Relaxed structures: amorphous SiO2/HfO2 with an oxide layer of 50% Ta and 50% Zr

Each slab has the added oxide between SiO2 below and HfO2 above. Learned potentials melted, quenched and relaxed it. DFT then relaxed only its middle, for up to 12 steps.

A slab (Hf24O114Si24Ta4Zr4), relaxed in r2SCAN:
170
Lattice="10.5 0 0 0 10.5 0 0 0 29" pbc="T T F"
O 8.519 3.264 5.125
O 7.074 5.351 5.054
O 4.987 6.878 5.214
O 9.658 9.838 5.245
O 0.181 1.954 5.393
O 0.359 4.674 5.405
O 10.15 7.222 5.417
O 5.812 2.971 5.492
O 3.707 4.437 5.529
O 2.232 6.563 5.484
O 7.643 7.976 5.494
Si 7.146 3.866 5.722
Si 6.57 6.749 5.704
Si 9.993 3.36 5.816
Si 3.713 6.039 5.877
Si 9.18 8.419 5.921
Si 0.029 0.477 6.045
Si 0.732 6.16 5.985
O 3.584 1.677 6.137
Si 4.358 3.107 6.226
O 1.559 10.446 6.253
Si 2.772 0.63 7.095
O 7.267 3.893 7.347
O 6.54 6.491 7.293
O 9.819 3.483 7.428
O 9.779 0.637 7.489
O 3.912 6.239 7.481
O 9.44 8.628 7.54
O 0.684 6.24 7.615
O 3.672 9.899 7.697
O 4.418 3.445 7.796
O 2.139 1.494 8.323
Si 8.556 4.02 8.302
Si 5.299 6.483 8.304
O 8.817 5.601 8.625
Si 9.726 9.904 8.566
Si 10.255 6.332 8.932
O 5.248 8.004 8.879
Si 4.334 9.326 9.066
Si 4.85 3.723 9.322
O 5.432 5.264 9.378
O 8.352 9.994 9.418
O 0.509 10.229 9.464
Si 1.343 1.135 9.68
O 5.939 2.583 9.748
O 8.609 3.192 9.748
O 5.149 0.046 9.76
O 10.109 7.783 9.752
O 0.572 5.479 10.033
O 3.126 8.836 10.021
O 0.503 2.438 10.051
O 3.628 3.521 10.385
Si 5.743 1.258 10.678
O 2.265 0.641 10.919
Si 7.841 9.803 10.933
Si 9.7 2.82 10.958
O 6.73 8.632 11.2
O 7.13 0.702 11.321
Si 2.556 9.579 11.333
Si 10.266 8.211 11.351
Si 0.243 5.441 11.611
O 1.185 8.829 11.772
O 9.128 9.28 11.777
O 4.756 1.677 11.885
Si 3.75 2.947 11.937
O 9.78 4.198 11.855
O 4.329 6.72 11.947
O 10.055 6.808 12.138
O 9.808 1.749 12.195
O 1.687 5.257 12.297
O 6.912 5.84 12.397
Ta 5.936 7.449 12.438
O 3.581 9.576 12.547
O 2.332 2.683 12.642
O 4.444 4.174 12.787
Ta 3.214 5.637 13.216
Zr 0.846 1.798 13.684
O 7.182 2.996 13.765
O 2.674 7.346 13.852
Ta 6.915 4.803 14.041
O 5.451 8.154 14.056
Zr 3.39 9.237 14.515
O 2.368 0.75 14.685
O 7.505 6.833 14.671
O 0.147 3.117 14.921
O 9.968 0.672 14.993
O 2.839 5.115 15.014
O 5.418 5.321 15.046
Hf 8.58 2.342 15.184
O 8.397 4.585 15.213
O 0.259 6.155 15.171
O 4.719 0.024 15.338
O 1.571 8.885 15.603
O 7.22 1.03 15.803
O 4.584 2.795 15.781
Hf 1.979 6.909 15.827
Ta 9.009 6.567 15.868
O 3.91 7.745 16.079
O 9.432 8.385 16.12
Hf 5.919 7.243 16.151
Si 6.048 0.077 16.321
Hf 3.33 1.379 16.347
Hf 0.018 9.979 16.506
O 6.469 9.075 16.639
Zr 3.939 4.36 16.667
O 2.269 3.061 16.889
O 9.013 2.889 17.058
Zr 0.38 3.922 17.153
O 7.651 6.634 17.261
O 1.823 0.353 17.465
O 2.13 5.732 17.52
O 9.839 5.658 17.485
O 5.214 0.784 17.57
O 5.235 5.742 17.58
O 9.256 0.445 17.882
O 4.568 3.323 18.622
O 0.162 8.663 18.66
Hf 8.875 2.246 19.008
O 0.06 3.292 18.954
O 2.842 8.454 18.994
Hf 8.923 6.642 19.112
O 7.045 3.153 19.166
Hf 5.622 4.914 19.332
O 7.924 8.297 19.278
Hf 2.061 10.208 19.324
Hf 5.561 1.661 19.366
Hf 2.148 6.701 19.387
Hf 9.144 9.729 19.495
O 7.446 0.69 19.828
O 3.786 0.65 19.865
O 3.828 5.746 19.919
O 7.401 5.658 19.903
O 0.295 6.106 19.912
O 0.285 0.511 19.986
O 2.076 1.991 21.537
O 5.581 1.988 21.537
O 9.078 1.991 21.54
O 2.075 7.242 21.539
O 5.58 7.238 21.534
O 9.081 7.239 21.534
O 2.079 4.712 21.734
O 5.579 4.711 21.727
O 9.08 4.711 21.736
O 2.078 9.963 21.736
O 5.58 9.96 21.73
O 9.078 9.962 21.731
Hf 0.327 0.578 22.023
Hf 3.83 0.576 22.019
Hf 7.329 0.577 22.021
Hf 0.329 5.827 22.022
Hf 3.829 5.826 22.018
Hf 7.33 5.825 22.017
Hf 2.079 3.239 23.123
Hf 5.579 3.24 23.12
Hf 9.078 3.24 23.126
Hf 2.078 8.49 23.124
Hf 5.579 8.488 23.12
Hf 9.078 8.489 23.12
O 0.329 1.945 23.497
O 3.828 1.943 23.492
O 7.329 1.945 23.496
O 0.329 4.388 23.55
O 3.83 4.385 23.545
O 7.325 4.388 23.547
O 0.327 7.195 23.497
O 3.831 7.192 23.492
O 7.33 7.194 23.49
O 0.326 9.637 23.548
O 3.83 9.634 23.547
O 7.328 9.636 23.547

A slab (Hf24O114Si24Ta4Zr4), relaxed in r2SCAN:
170
Lattice="10.5 0 0 0 10.5 0 0 0 29" pbc="T T F"
O 1.726 0.815 5.023
O 8.563 4.352 5.077
O 9.904 9.843 5.144
O 4.494 1.259 5.222
O 8.873 7.211 5.157
O 7.326 1.817 5.347
O 9.898 2.016 5.381
O 2.766 3.223 5.404
O 5.592 3.574 5.628
Si 0.227 0.651 5.686
Si 2.967 1.622 5.715
Si 8.208 5.837 5.733
O 6.58 5.995 5.686
Si 8.563 2.838 5.763
Si 5.797 2.002 5.89
O 1.761 5.754 5.909
Si 9.53 8.482 5.972
Si 2.728 4.519 6.358
Si 5.654 4.928 6.494
O 0.451 7.987 6.526
O 4.114 5.325 6.62
Si 1.43 6.865 7.06
O 8.553 8.902 7.185
O 0.432 0.506 7.301
O 2.876 1.287 7.31
O 8.64 5.703 7.304
O 8.455 3.114 7.376
O 5.712 1.647 7.461
O 2.737 7.598 7.69
O 4.393 9.651 7.744
O 2.188 3.916 7.773
O 6.353 4.644 7.94
Si 7.969 4.474 8.15
Si 1.719 0.686 8.285
O 0.811 6.047 8.312
Si 5.324 0.35 8.381
Si 3.275 8.817 8.554
O 6.681 10.021 8.603
Si 8.082 9.222 8.683
O 1.993 9.728 8.865
Si 1.496 4.722 8.968
O 7.762 7.81 9.438
O 1.797 1.635 9.561
O 9.07 10.098 9.638
O 4.562 0.907 9.685
O 0.48 3.824 9.833
O 8.232 4.482 9.755
O 2.788 5.031 9.876
O 3.788 8.363 10.006
Si 0.857 2.422 10.633
O 10.067 1.53 10.88
O 4.744 6.165 10.977
Si 7.505 7.824 11.025
Si 3.635 5.017 11.215
Si 9.498 10.468 11.22
Si 4.489 7.732 11.283
Zr 3.782 1.436 11.431
Si 8.224 4.827 11.354
O 5.99 8.373 11.438
O 7.8 6.373 11.597
O 4.552 3.717 11.668
O 0.315 9.607 11.654
O 1.944 2.68 11.794
O 8.266 9.044 11.76
O 9.694 4.663 12.039
O 5.539 0.868 12.218
O 7.127 3.952 12.189
O 2.883 10.461 12.282
O 2.597 5.302 12.412
O 8.698 0.647 12.626
O 3.638 7.89 12.64
Si 5.67 4.114 12.896
Ta 0.774 5.345 12.911
O 0.663 7.14 12.898
Zr 1.645 9.094 12.988
Zr 6.788 10.108 12.982
O 5.387 5.563 13.517
O 5.295 2.999 13.998
O 5.844 8.685 14.125
O 0.638 10.342 14.269
Ta 9.502 0.655 14.531
O 9.382 2.641 14.478
Hf 4.525 7.083 14.514
O 0.949 4.92 14.665
O 8.181 9.799 14.698
O 6.249 0.778 14.989
O 8.417 5.294 14.981
O 2.668 7.746 15.04
Si 5.858 2.3 15.347
Si 8.629 3.722 15.412
O 7.168 3.145 15.774
O 3.724 5.457 15.915
O 10.416 7.103 15.928
Hf 6.523 9.332 16.011
Hf 1.731 6.266 16.066
O 5.253 7.652 16.321
O 9.513 0.804 16.414
O 7.828 7.828 16.516
O 4.787 2.466 16.596
Ta 8.866 6.365 16.572
O 9.453 4.093 16.805
O 4.737 10.017 16.792
Hf 3.868 4.417 17.649
O 1.897 4.925 17.746
Hf 3.862 8.205 17.699
O 2.002 7.362 17.804
Hf 3.924 0.956 17.902
O 7.295 10.076 17.894
O 7.564 5.517 18.03
O 2.58 9.957 18.071
O 2.837 2.625 18.215
Zr 8.963 0.782 18.289
O 7.821 2.637 18.36
O 9.938 6.07 18.367
O 4.561 6.268 18.504
Ta 9.117 4.189 18.749
O 10.248 2.399 18.771
O 10.132 9.909 19.122
O 5.307 4.032 19.159
O 4.804 8.777 19.313
O 5.219 1.004 19.384
Hf 1.315 6.055 19.422
Hf 6.316 5.987 19.513
Hf 1.462 2.826 19.712
Hf 1.435 9.645 19.686
Hf 6.505 9.59 19.714
Hf 6.449 2.549 19.774
O 0.029 4.433 20.029
O 7.305 7.768 20.075
O 7.714 0.816 20.23
O 2.215 0.95 20.22
O 7.711 4.379 20.225
O 2.536 4.51 20.193
O 2.099 7.824 20.233
O 1.184 2.631 21.844
O 6.434 2.631 21.85
O 1.182 6.133 21.845
O 1.181 9.631 21.845
O 6.431 6.134 21.85
O 6.43 9.632 21.851
O 3.713 2.632 22.044
O 8.961 2.633 22.047
O 3.71 6.132 22.044
O 8.959 6.135 22.048
O 3.709 9.632 22.045
O 8.959 9.633 22.048
Hf 2.599 0.882 22.328
Hf 7.848 0.883 22.336
Hf 2.6 4.38 22.329
Hf 7.849 4.383 22.334
Hf 2.597 7.882 22.329
Hf 7.846 7.883 22.337
Hf 5.184 2.631 23.434
Hf 10.436 2.632 23.432
Hf 5.182 6.131 23.434
Hf 10.435 6.133 23.432
Hf 5.181 9.632 23.435
Hf 10.435 9.632 23.432
O 1.23 0.883 23.8
O 6.479 0.882 23.807
O 1.231 4.38 23.799
O 6.479 4.381 23.804
O 1.23 7.883 23.802
O 6.478 7.882 23.809
O 4.037 0.883 23.857
O 9.29 0.883 23.86
O 4.038 4.382 23.858
O 9.291 4.385 23.86
O 4.037 7.882 23.856
O 9.29 7.884 23.861

A slab (Hf24O114Si24Ta4Zr4), relaxed in r2SCAN:
170
Lattice="10.5 0 0 0 10.5 0 0 0 29" pbc="T T F"
O 9.453 1.031 5.078
O 2.692 1.472 5.091
O 0.976 9.902 5.07
O 3.265 4.152 5.313
O 4.354 6.725 5.337
O 9.105 8.671 5.277
O 3.424 9.337 5.263
O 8.498 3.562 5.46
Si 9.963 10.041 5.59
O 0.69 3.065 5.709
O 5.934 4.643 5.748
Si 2.359 10.477 5.686
Si 2.338 2.895 5.841
O 8.193 6.123 5.804
Si 9.647 2.476 5.873
Si 4.397 5.188 5.951
Si 4.208 8.184 6.083
Si 7.524 4.675 6.188
Si 8.807 7.499 6.41
O 5.645 8.907 6.362
O 9.979 10.101 7.212
O 2.252 0.192 7.318
O 10.143 7.243 7.273
O 9.347 2.107 7.436
O 2.799 2.696 7.397
O 3.351 7.867 7.437
O 3.961 5.355 7.52
O 7.769 8.031 7.517
Si 6.704 9.219 7.547
O 7.481 0.161 7.564
O 7.533 4.379 7.775
Si 9.003 0.622 7.994
Si 2.952 1.328 8.262
Si 3.072 6.487 8.272
O 1.5 6.109 8.405
O 4.458 0.77 8.526
Si 0.032 6.606 8.711
O 5.79 9.111 8.869
O 9.7 5.252 8.995
Si 8.152 4.853 9.201
O 1.948 1.524 9.544
O 7.323 6.198 9.498
O 9.13 0.388 9.575
Si 5.278 10.418 9.65
O 3.582 6.815 9.758
O 10.477 7.574 10.026
O 6.631 0.504 10.384
O 7.908 8.628 10.403
O 8.085 3.861 10.492
O 2.025 3.846 10.626
Si 8.08 10.214 10.608
Si 7.237 7.198 10.747
Si 1.337 2.376 10.801
O 4.252 10.046 10.818
O 10.215 2.546 11.083
O 5.69 7.372 11.078
Si 4.198 6.843 11.237
O 1.595 6.332 11.584
Si 0.563 7.59 11.565
Si 8.916 3.287 11.793
Si 2.344 4.917 11.804
O 3.928 5.357 11.855
O 1.122 9.07 11.948
O 7.838 6.48 12.027
O 1.817 1.552 12.112
O 8.592 10.449 12.111
O 3.708 7.979 12.315
Si 4.429 9.431 12.302
O 7.771 2.484 12.722
O 10.07 7.3 12.79
O 9.543 4.344 12.909
O 5.919 9.578 12.912
O 1.901 4.155 13.129
Zr 1.296 0.076 13.224
O 3.523 10.397 13.249
Zr 7.215 0.49 13.43
Ta 8.687 6.328 13.734
O 5.486 1.639 14.087
O 10.338 1.281 14.181
O 7.193 5.18 14.226
Zr 0.528 4.213 14.518
Zr 6.58 3.408 14.592
O 8.097 7.736 14.823
Ta 3.829 0.785 15.005
O 10.038 5.759 15.044
O 2.104 0.06 15.139
O 8.062 10.445 15.178
O 3.05 2.494 15.398
O 2.402 5.16 15.407
O 8.002 2.492 15.542
Ta 9.483 1.321 15.848
O 5.3 3.798 16.112
O 0.13 3.01 16.178
O 4.853 10.388 16.232
Ta 3.357 4.054 16.423
Hf 8.501 8.74 16.47
O 10.141 10.041 16.48
O 7.445 7.489 17.776
O 7.522 9.887 17.815
O 9.482 1.551 17.887
O 2.071 4.17 17.882
O 4.213 1.924 17.971
O 4.31 5.134 17.963
Hf 5.527 0.09 18.141
O 9.999 8.066 18.114
O 2.084 8.885 18.109
O 1.484 1.459 18.223
O 6.763 1.767 18.215
O 6.905 4.962 18.239
Hf 0.273 3.176 18.314
O 10.013 5.252 18.413
O 4.962 8.598 18.361
Hf 0.558 10.112 18.397
Hf 5.602 3.385 18.533
Hf 5.654 6.715 18.465
Si 10.388 6.733 19.014
Hf 8.2 1.376 19.585
Hf 2.918 1.675 19.643
Hf 2.886 5.042 19.638
Hf 8.014 8.611 19.571
O 4.169 0.054 19.716
O 9.263 3.192 19.736
Hf 8.231 4.951 19.726
Hf 3.229 8.729 19.652
O 9.418 10.157 19.721
O 1.311 6.658 19.822
O 3.957 6.774 19.82
O 4.093 3.446 19.967
O 1.467 3.349 20.114
O 6.683 6.876 20.149
O 9.193 6.852 20.12
O 6.798 10.287 20.117
O 6.796 3.359 20.188
O 1.65 10.318 20.176
O 2.657 1.576 21.77
O 7.908 1.576 21.772
O 2.657 5.07 21.768
O 7.906 5.072 21.773
O 2.655 8.575 21.766
O 7.905 8.574 21.771
O 0.129 1.579 21.966
O 5.379 1.571 21.96
O 0.127 5.074 21.964
O 5.379 5.068 21.965
O 0.128 8.575 21.966
O 5.377 8.57 21.962
Hf 1.242 6.824 22.25
Hf 1.247 3.327 22.254
Hf 6.497 3.32 22.253
Hf 6.493 6.82 22.254
Hf 1.244 10.326 22.252
Hf 6.494 10.322 22.253
Hf 3.911 1.57 23.354
Hf 9.16 1.575 23.357
Hf 3.908 5.068 23.354
Hf 9.159 5.073 23.357
Hf 3.906 8.569 23.351
Hf 9.156 8.573 23.356
O 2.616 3.324 23.73
O 7.865 3.324 23.73
O 2.612 6.825 23.721
O 7.861 6.827 23.728
O 2.613 10.321 23.725
O 7.863 10.324 23.728
O 5.058 3.317 23.779
O 10.308 3.327 23.783
O 5.053 6.818 23.777
O 10.304 6.823 23.779
O 5.055 10.32 23.775
O 10.305 10.326 23.778

A slab (Hf24O114Si24Ta4Zr4), relaxed in r2SCAN:
170
Lattice="10.5 0 0 0 10.5 0 0 0 30" pbc="T T F"
O 9.097 1.572 5.462
O 8.231 4.339 5.55
O 7.171 6.848 5.552
O 8.261 9.441 5.607
O 0.413 10.182 5.851
Si 9.341 0.075 6.113
O 5.529 4.785 6.222
Si 7.1 5.345 6.232
Si 7.196 8.347 6.239
O 3.192 10.084 6.203
Si 8.939 3.014 6.253
O 5.653 8.899 6.257
O 5.599 0.946 6.436
O 2.897 3.779 6.675
O 10.487 3.394 6.764
Si 4.717 10.113 6.822
Si 1.708 10.411 6.834
O 1.726 1.472 7.273
O 7.702 2.66 7.277
Si 1.526 3.075 7.338
Si 4.393 4.19 7.28
Si 6.295 1.896 7.574
O 9.164 0.213 7.73
O 7.541 5.536 7.792
O 7.702 8.119 7.769
O 5.116 2.912 7.976
O 1.435 9.415 8.091
O 4.487 10.1 8.432
O 4.138 5.215 8.513
Si 7.386 6.855 8.735
O 6.744 0.899 8.766
O 1.603 3.578 8.871
Si 8.28 0.438 9.051
O 5.848 6.997 9.234
Si 1.654 9.421 9.726
Si 4.686 6.017 9.801
O 9.037 1.592 9.935
Si 4.669 10.227 10.039
O 0.424 10.36 10.01
O 8.256 9.715 10.067
O 8.014 7.229 10.19
O 3.082 9.921 10.32
Si 1.069 3.683 10.408
O 3.702 7.098 10.505
O 5.807 9.197 10.64
O 4.873 1.185 10.745
Si 10.281 1.039 10.817
O 10.102 4.378 10.777
O 1.458 8.16 10.775
Si 7.362 8.635 10.838
O 0.91 2.172 10.973
O 5.001 4.968 10.97
O 2.196 4.447 11.209
Si 2.787 7.757 11.647
Si 9.378 4.262 12.238
O 9.93 0.373 12.273
Si 5.013 1.697 12.291
O 7.851 4.798 12.328
O 7.69 8.548 12.415
O 6.311 2.651 12.493
Zr 3.701 4.64 12.492
O 3.537 8.823 12.635
O 3.757 2.611 12.818
O 9.3 2.731 12.763
O 2.427 6.607 12.772
O 5.203 0.327 13.144
Si 6.708 4.05 13.256
Si 10.063 1.49 13.417
O 10.293 4.941 13.387
O 5.405 4.938 13.601
O 1.134 1.73 13.743
Si 4.534 9.472 13.74
O 9.967 7.573 13.958
Zr 0.98 6.221 14.163
Ta 8.201 8.063 14.197
O 5.681 8.4 14.247
O 2.406 4.532 14.356
O 7.372 3.687 14.701
O 9.405 1.034 14.803
Ta 2.094 2.777 14.959
O 7.383 6.716 15.113
O 3.818 9.938 15.11
O 6.662 0.709 15.654
O 8.442 9.229 15.652
O 3.509 1.999 15.78
Hf 5.537 7.396 16.034
O 3.56 7.179 16.093
O 1.054 6.427 16.177
Ta 8.379 0.592 16.271
O 0.846 2.842 16.303
Hf 4.803 0.588 16.409
Zr 7.073 3.848 16.602
Si 2.174 7.359 16.902
O 8.6 2.419 17.012
O 5.703 2.515 17.044
O 5.995 5.638 17.031
O 5.645 9.139 17.066
O 1.631 8.863 17.165
O 9.488 0.235 17.912
Hf 0.066 2.49 18.165
O 9.548 4.341 18.433
O 4.347 0.539 18.451
O 2.202 6.773 18.454
O 6.871 0.429 18.722
O 1.393 0.84 18.708
O 10.005 7.533 18.734
Zr 0.429 9.454 18.676
O 1.504 3.906 18.779
O 6.962 3.979 18.802
O 4.635 7.514 18.765
O 7.064 7.682 18.817
O 4.444 4.034 18.858
Hf 0.421 5.718 19.022
Hf 5.594 2.305 19.09
Hf 5.637 5.707 19.112
Ta 5.724 9.196 19.073
O 9.428 2.222 19.94
Hf 2.857 0.623 20.14
Hf 8.278 0.564 20.201
Hf 2.942 3.951 20.233
Hf 8.39 4.048 20.211
Hf 3.141 7.464 20.212
Hf 8.493 7.584 20.217
O 4.264 9.339 20.343
O 9.46 9.441 20.296
O 1.718 9.204 20.388
O 4.163 2.17 20.467
O 9.505 5.768 20.52
O 4.184 5.783 20.575
O 6.959 2.258 20.686
O 1.659 5.799 20.68
O 6.99 5.762 20.654
O 6.921 9.311 20.683
O 1.735 2.271 20.781
O 2.84 0.524 22.324
O 8.092 0.531 22.33
O 2.842 4.028 22.325
O 8.092 4.022 22.33
O 2.841 7.526 22.329
O 8.091 7.526 22.329
O 0.313 0.525 22.519
O 5.564 0.527 22.519
O 0.314 4.027 22.521
O 5.564 4.025 22.523
O 0.313 7.526 22.523
O 5.565 7.525 22.524
Hf 1.428 2.276 22.805
Hf 6.682 2.276 22.816
Hf 1.429 5.777 22.811
Hf 6.678 5.775 22.813
Hf 1.429 9.276 22.809
Hf 6.679 9.277 22.811
Hf 4.092 0.524 23.909
Hf 9.345 0.526 23.914
Hf 4.092 4.024 23.912
Hf 9.345 4.025 23.914
Hf 4.093 7.524 23.913
Hf 9.344 7.525 23.913
O 2.798 2.277 24.279
O 5.24 2.273 24.338
O 8.049 2.279 24.293
O 10.492 2.275 24.334
O 2.798 5.776 24.286
O 5.24 5.774 24.337
O 8.049 5.777 24.286
O 10.491 5.776 24.337
O 2.798 9.28 24.284
O 5.239 9.275 24.335
O 8.049 9.28 24.284
O 10.491 9.276 24.337

A slab (Hf24O114Si24Ta4Zr4), relaxed in r2SCAN:
170
Lattice="10.5 0 0 0 10.5 0 0 0 30" pbc="T T F"
O 8.244 7.063 5.345
O 8.393 4.509 5.355
O 7.973 9.884 5.429
O 0.347 5.81 5.566
O 7.394 2.097 5.697
O 5.726 4.216 5.83
O 3.001 4.612 5.859
Si 9.213 5.822 5.881
O 9.852 1.128 6.033
Si 7.237 3.66 6.133
Si 8.248 0.815 6.206
Si 8.273 8.459 6.186
O 0.649 3.451 6.277
Si 1.443 4.853 6.369
O 4.195 2.248 6.466
Si 4.308 3.884 6.553
O 9.821 8.393 6.623
Si 0.405 1.994 6.913
O 1.873 1.411 7.164
O 1.326 9.439 7.433
O 9.158 5.789 7.508
Si 3.43 1.327 7.554
O 7.431 8.527 7.602
O 7.485 3.846 7.746
O 3.8 10.243 7.658
O 7.784 0.582 7.759
O 1.698 5.361 7.9
Si 0.031 8.687 8.026
O 4.382 4.26 8.157
O 3.086 7.684 8.22
O 10.147 2.132 8.309
Si 2.68 9.255 8.281
Si 8.338 4.94 8.604
Si 7.905 9.722 8.64
Si 1.965 6.646 8.839
O 0.535 7.417 8.896
O 3.798 1.893 9.026
O 9.495 9.501 8.97
Si 4.503 3.266 9.461
O 9.541 4.304 9.545
O 7.334 5.715 9.581
Si 9.883 2.729 9.78
O 2.325 9.607 9.823
O 5.992 2.786 9.864
O 7.012 10.166 9.92
O 2.357 6.209 10.316
O 8.488 2.189 10.374
O 6.526 7.952 10.743
O 0.56 2.267 10.827
O 3.738 3.82 10.762
Si 7.109 2.714 11.009
O 4.578 9.951 11.048
Si 6.136 9.47 11.098
O 4.833 6.189 11.216
Ta 6.784 6.212 11.348
Si 2.996 9.666 11.287
Si 3.324 6.587 11.538
O 6.926 4.163 11.793
O 2.973 8.142 11.984
O 2.12 0.328 12.061
O 8.539 6.289 12.128
Si 1.276 1.768 12.216
O 7.011 1.784 12.33
Si 3.526 3.882 12.366
O 6.602 9.66 12.614
O 2.31 2.896 12.724
O 2.963 5.459 12.717
O 4.807 3.426 13.201
O 6.311 6.688 13.347
O 9.524 9.503 13.269
O 0.16 1.746 13.412
O 0.213 5.699 13.495
Si 9.106 5.719 13.541
Zr 7.922 0.226 13.593
Ta 6.695 3.388 13.861
O 8.422 4.274 13.904
Zr 1.731 6.111 14.707
O 7.104 1.826 14.776
O 8.646 6.735 14.768
Hf 0.164 9.304 14.847
Ta 6.666 7.403 14.997
Si 0.176 1.552 15.088
O 1.951 8.109 15.132
O 7.152 9.273 15.183
O 1.27 0.37 15.321
O 9.311 0.553 15.269
O 5.982 4.425 15.286
O 3.284 5.138 15.412
O 4.911 7.539 15.736
O 0.282 2.883 15.964
O 0.544 6.071 16.265
O 9.545 8.643 16.331
O 5.113 2.279 16.52
Ta 4.444 4.074 16.486
O 4.028 10.36 16.63
O 7.163 6.457 16.665
Hf 3.467 8.514 16.73
Hf 9.267 6.659 17.001
Hf 8.061 9.997 17.023
O 2.896 3.275 17.172
Si 4.901 0.963 17.413
O 9.235 0.829 17.718
Zr 1.03 3.495 17.827
O 6.42 0.508 17.886
O 4.982 5.003 18.063
O 9.948 5.038 18.225
O 2.349 7.937 18.302
O 4.807 8.3 18.338
O 7.527 8.473 18.281
O 1.23 1.609 18.409
Hf 6.089 6.757 18.453
O 10.022 7.724 18.585
O 4.32 1.241 18.916
O 2.235 4.984 18.93
Hf 1.102 6.575 19.209
O 7.783 6.136 19.326
Hf 9.608 1.34 19.515
O 7.976 2.611 19.753
Hf 2.47 1.234 19.928
O 10.495 3.22 19.889
Hf 6.364 1.133 20.025
Hf 8.931 4.499 20.026
Hf 8.621 8.085 20.045
Hf 3.964 4.438 20.13
O 8.341 10.305 20.146
Zr 3.742 8.311 20.18
O 5.023 6.457 20.289
O 0.576 0.286 20.41
O 5.429 3.064 20.482
O 2.923 9.946 20.546
O 2.669 3.027 20.646
O 10.124 6.23 20.67
O 2.109 7.13 20.85
O 5.666 10.021 20.871
O 7.443 7.488 21.593
O 9.771 8.471 21.772
O 9.184 4.234 22.012
O 4.102 4.803 22.141
Hf 0.027 10.333 22.215
O 4.119 1.423 22.301
O 6.733 1.421 22.25
O 9.44 1.526 22.279
O 6.63 4.868 22.26
O 4.169 8.273 22.265
O 1.348 4.896 22.484
Hf 0.678 6.892 22.467
Hf 5.609 3.15 22.637
Hf 0.277 3.094 22.744
Hf 5.715 6.683 22.667
O 1.42 1.237 22.808
O 1.441 8.84 23.014
Hf 5.516 10.362 22.98
Hf 8.291 8.104 23.338
O 6.315 8.631 23.468
Hf 8.202 4.796 23.662
O 9.594 6.529 23.674
Hf 8.069 1.483 23.815
Hf 2.896 4.899 23.786
O 9.03 10.004 23.777
Hf 2.995 1.619 23.948
Hf 3.136 8.245 23.923
O 6.963 3.235 24.145
O 4.242 3.22 24.177
O 4.321 6.511 24.186
O 7.164 6.47 24.164
O 1.866 6.654 24.228
O 1.765 3.229 24.349
O 9.438 3.153 24.296
O 3.696 10.2 24.372
O 6.453 0.54 24.555
